Relaxed structures: P63/mmc Nb4AlC3(0001) on Cmcm ZrTe5(010)

14 cells of Nb4AlC3(0001) on 2 of ZrTe5(010), with [5-4-10] along [100]; the film is strained by −3.2% and −4.8% in the plane and +3.2% along its normal. The learned potential PET-MAD placed the film on the substrate, for up to three pairs of terminations. DFT then relaxed up to 6 Å on each side of the interface, with the rest of the substrate held and the rest of the film rigid, and the same atoms of each slab alone.

The interface (14 Al, 42 C, 56 Nb, 40 Te and 8 Zr atoms), relaxed in r2SCAN+rVV10:
160
Lattice="8.0318 0 0 0 13.6843 0 0 0 40.32" pbc="T T F"
Te 2.003 2.036 7.336
Te 6.019 2.036 7.336
Te 2 4.793 7.327
Te 6.016 4.793 7.327
Te 4.014 10.272 8.732
Te 8.03 10.272 8.732
Zr 4.009 3.423 9.025
Zr 8.025 3.423 9.025
Te 2.003 7.713 9.421
Te 6.019 7.713 9.421
Te 2.001 12.814 9.423
Te 6.017 12.814 9.423
Te 4.013 0.89 10.602
Te 8.029 0.89 10.602
Te 4.011 5.956 10.597
Te 8.026 5.956 10.597
Zr 2.009 10.264 10.963
Zr 6.025 10.264 10.963
Te 2.003 3.431 11.249
Te 6.019 3.431 11.249
Te 0 8.884 12.652
Te 4.016 8.884 12.652
Te 0 11.642 12.652
Te 4.016 11.642 12.652
Te 0 2.042 14.706
Te 4.016 2.042 14.706
Te 0 4.8 14.706
Te 4.016 4.8 14.706
Zr 6.026 3.422 16.225
Zr 2.01 3.424 16.257
Te 2.063 10.319 17.449
Te 6.094 10.286 17.395
Te 4.035 7.196 17.523
Te 4.102 12.516 17.578
Te 0.041 13.327 17.596
Te 0.055 8.084 17.655
Te 2.038 1.504 18.319
Te 6.091 1.548 18.288
Te 2.047 5.335 18.322
Te 6.039 5.35 18.259
Zr 0.013 10.191 19.746
Zr 4.152 10.408 19.677
Te 5.974 8.168 20.724
Te 2.135 8.419 20.684
Te 2.109 12.239 20.731
Te 6.13 12.436 20.733
Te 4.156 2.993 20.862
Te 7.921 3.894 20.855
Nb 1.913 10.275 22.998
Nb 4.242 12.199 23.019
Nb 6.51 0.441 23.097
Nb 3.658 1.473 23.106
Nb 0.773 2.439 23.102
Nb 5.975 3.425 23.058
Nb 3.09 4.411 23.089
Nb 0.213 5.387 23.128
Nb 5.386 6.406 23.086
Nb 2.505 7.329 23.145
Nb 7.692 8.353 23.052
Nb 4.803 9.303 23.064
Nb 7.102 11.245 23.091
Nb 1.368 13.21 23.152
C 4.816 0.153 24.282
C 1.956 1.155 24.313
C 7.101 2.123 24.279
C 4.221 3.102 24.293
C 1.362 4.07 24.291
C 6.53 5.073 24.279
C 3.695 6.029 24.291
C 0.796 7.042 24.306
C 5.97 7.998 24.279
C 3.087 8.974 24.28
C 0.236 9.941 24.301
C 5.383 10.922 24.282
C 2.51 11.897 24.291
C 7.668 12.87 24.303
Nb 0.223 0.832 25.638
Nb 5.397 1.804 25.619
Nb 2.518 2.779 25.637
Nb 7.687 3.762 25.64
Nb 4.827 4.736 25.621
Nb 1.961 5.712 25.637
Nb 7.12 6.698 25.634
Nb 4.251 7.664 25.63
Nb 1.388 8.644 25.641
Nb 6.534 9.616 25.613
Nb 3.664 10.598 25.624
Nb 0.793 11.574 25.629
Nb 5.964 12.546 25.64
Nb 3.105 13.527 25.63
C 6.541 0.5 27.001
C 3.682 1.48 26.996
C 0.806 2.46 27.002
C 5.97 3.431 27
C 3.109 4.412 27.004
C 0.236 5.39 27.001
C 5.403 6.366 26.998
C 2.533 7.347 27.001
C 7.693 8.326 27.002
C 4.826 9.301 26.998
C 1.96 10.281 27.002
C 7.117 11.255 27
C 4.248 12.228 27.001
C 1.384 13.208 27.002
Nb 4.833 0.181 28.357
Nb 1.964 1.158 28.357
Nb 7.127 2.135 28.357
Nb 4.259 3.113 28.357
Nb 1.39 4.09 28.357
Nb 6.554 5.068 28.357
Nb 3.685 6.045 28.357
Nb 0.817 7.023 28.357
Nb 5.98 8 28.357
Nb 3.111 8.978 28.357
Nb 0.243 9.955 28.357
Nb 5.406 10.933 28.357
Nb 2.538 11.91 28.357
Nb 7.701 12.887 28.357
C 0.25 0.836 29.689
C 5.413 1.814 29.689
C 2.545 2.791 29.689
C 7.708 3.768 29.689
C 4.84 4.746 29.689
C 1.971 5.723 29.689
C 7.135 6.701 29.689
C 4.266 7.678 29.689
C 1.398 8.656 29.689
C 6.561 9.633 29.689
C 3.692 10.611 29.689
C 0.824 11.588 29.689
C 5.987 12.566 29.689
C 3.119 13.543 29.689
Nb 6.569 0.516 30.929
Nb 3.701 1.494 30.929
Nb 0.832 2.471 30.929
Nb 5.995 3.448 30.929
Nb 3.127 4.426 30.929
Nb 0.259 5.403 30.929
Nb 5.422 6.381 30.929
Nb 2.553 7.358 30.929
Nb 7.717 8.336 30.929
Nb 4.848 9.313 30.929
Nb 1.98 10.29 30.929
Nb 7.143 11.268 30.929
Nb 4.274 12.245 30.929
Nb 1.406 13.223 30.929
Al 4.864 0.196 33.193
Al 1.996 1.173 33.193
Al 7.159 2.151 33.193
Al 4.29 3.128 33.193
Al 1.422 4.105 33.193
Al 6.585 5.083 33.193
Al 3.717 6.06 33.193
Al 0.848 7.038 33.193
Al 6.011 8.015 33.193
Al 3.143 8.993 33.193
Al 0.274 9.97 33.193
Al 5.438 10.948 33.193
Al 2.569 11.925 33.193
Al 7.732 12.902 33.193

The strained slab of P63/mmc Nb4AlC3(0001) alone (14 Al, 42 C and 56 Nb atoms), relaxed in r2SCAN+rVV10:
112
Lattice="8.0318 0 0 0 13.6843 0 0 0 24" pbc="T T F"
Nb 6.588 0.509 6.968
Nb 3.72 1.487 6.968
Nb 0.851 2.464 6.968
Nb 6.015 3.442 6.968
Nb 3.146 4.419 6.968
Nb 0.278 5.397 6.968
Nb 5.441 6.374 6.968
Nb 2.572 7.352 6.968
Nb 7.736 8.329 6.968
Nb 4.867 9.306 6.968
Nb 1.999 10.284 6.968
Nb 7.162 11.261 6.968
Nb 4.294 12.239 6.968
Nb 1.425 13.216 6.968
C 4.872 0.189 8.146
C 2.003 1.167 8.146
C 7.167 2.144 8.146
C 4.298 3.121 8.146
C 1.429 4.099 8.146
C 6.593 5.076 8.146
C 3.724 6.054 8.146
C 0.856 7.031 8.146
C 6.019 8.009 8.147
C 3.151 8.986 8.146
C 0.282 9.963 8.146
C 5.445 10.941 8.146
C 2.577 11.918 8.146
C 7.74 12.896 8.146
Nb 0.289 0.844 9.5
Nb 5.452 1.822 9.5
Nb 2.584 2.799 9.5
Nb 7.747 3.777 9.5
Nb 4.879 4.754 9.5
Nb 2.01 5.732 9.5
Nb 7.173 6.709 9.5
Nb 4.305 7.687 9.5
Nb 1.437 8.664 9.5
Nb 6.6 9.641 9.5
Nb 3.731 10.619 9.5
Nb 0.863 11.596 9.5
Nb 6.026 12.574 9.5
Nb 3.158 13.551 9.5
C 6.604 0.521 10.869
C 3.736 1.498 10.869
C 0.867 2.476 10.869
C 6.031 3.453 10.869
C 3.162 4.431 10.869
C 0.294 5.408 10.869
C 5.457 6.386 10.869
C 2.588 7.363 10.869
C 7.752 8.341 10.869
C 4.883 9.318 10.869
C 2.015 10.295 10.869
C 7.178 11.273 10.869
C 4.309 12.25 10.869
C 1.441 13.228 10.869
Nb 4.89 0.2 12.224
Nb 2.021 1.178 12.224
Nb 7.185 2.155 12.224
Nb 4.316 3.133 12.224
Nb 1.448 4.11 12.224
Nb 6.611 5.088 12.224
Nb 3.743 6.065 12.224
Nb 0.874 7.043 12.224
Nb 6.037 8.02 12.224
Nb 3.169 8.997 12.224
Nb 0.3 9.975 12.224
Nb 5.464 10.952 12.224
Nb 2.595 11.93 12.224
Nb 7.758 12.907 12.224
C 0.307 0.856 13.556
C 5.471 1.833 13.556
C 2.602 2.811 13.556
C 7.766 3.788 13.556
C 4.897 4.766 13.556
C 2.029 5.743 13.556
C 7.192 6.721 13.556
C 4.323 7.698 13.556
C 1.455 8.675 13.556
C 6.618 9.653 13.556
C 3.75 10.63 13.556
C 0.881 11.608 13.556
C 6.045 12.585 13.556
C 3.176 13.563 13.556
Nb 6.627 0.536 14.795
Nb 3.758 1.513 14.795
Nb 0.889 2.491 14.795
Nb 6.053 3.468 14.795
Nb 3.184 4.446 14.795
Nb 0.316 5.423 14.795
Nb 5.479 6.4 14.795
Nb 2.611 7.378 14.795
Nb 7.774 8.355 14.795
Nb 4.905 9.333 14.795
Nb 2.037 10.31 14.795
Nb 7.2 11.288 14.795
Nb 4.332 12.265 14.795
Nb 1.463 13.243 14.795
Al 4.921 0.215 17.06
Al 2.053 1.193 17.06
Al 7.216 2.17 17.06
Al 4.348 3.148 17.06
Al 1.479 4.125 17.06
Al 6.642 5.103 17.06
Al 3.774 6.08 17.06
Al 0.905 7.058 17.06
Al 6.069 8.035 17.06
Al 3.2 9.012 17.06
Al 0.332 9.99 17.06
Al 5.495 10.967 17.06
Al 2.627 11.945 17.06
Al 7.79 12.922 17.06
